Relaxed surfaces of TiNi5Te2 (I4/mmm)

Miller indices refer to the conventional cell with roughly a = 3.7 Å, c = 19.7 Å. A slab's termination, or an adsorbate's site, needn't be the most stable one. Unless it was free, the lattice is the bulk crystal's, which may come from another functional.

A (001) slab with H added as an adsorbate (HNi20Te8Ti4), relaxed in RPBE with the first 20 atoms held:
33
Lattice="7.3317 0 0 0 7.3317 0 0 0 21.7594" pbc="T T F"
Te 0 0 6.077
Te 3.666 0 6.077
Te 0 3.666 6.077
Te 3.666 3.666 6.077
Ni 1.833 0 7.844
Ni 5.499 0 7.844
Ni 0 1.833 7.844
Ni 3.666 1.833 7.844
Ni 1.833 3.666 7.844
Ni 5.499 3.666 7.844
Ni 0 5.499 7.844
Ni 3.666 5.499 7.844
Ni 0 0 9.63
Ni 3.666 0 9.63
Ti 1.833 1.833 9.63
Ti 5.499 1.833 9.63
Ni 0 3.666 9.63
Ni 3.666 3.666 9.63
Ti 1.833 5.499 9.63
Ti 5.499 5.499 9.63
Ni 5.499 0.011 11.419
Ni 5.499 3.654 11.419
Ni 0.011 5.499 11.419
Ni 3.654 5.499 11.419
Ni 1.833 0.009 11.459
Ni 0.009 1.833 11.459
Ni 3.657 1.833 11.459
Ni 1.833 3.657 11.459
H 1.833 1.833 11.635
Te 3.701 3.701 13.218
Te 7.296 3.701 13.218
Te 3.701 7.296 13.218
Te 7.296 7.296 13.218
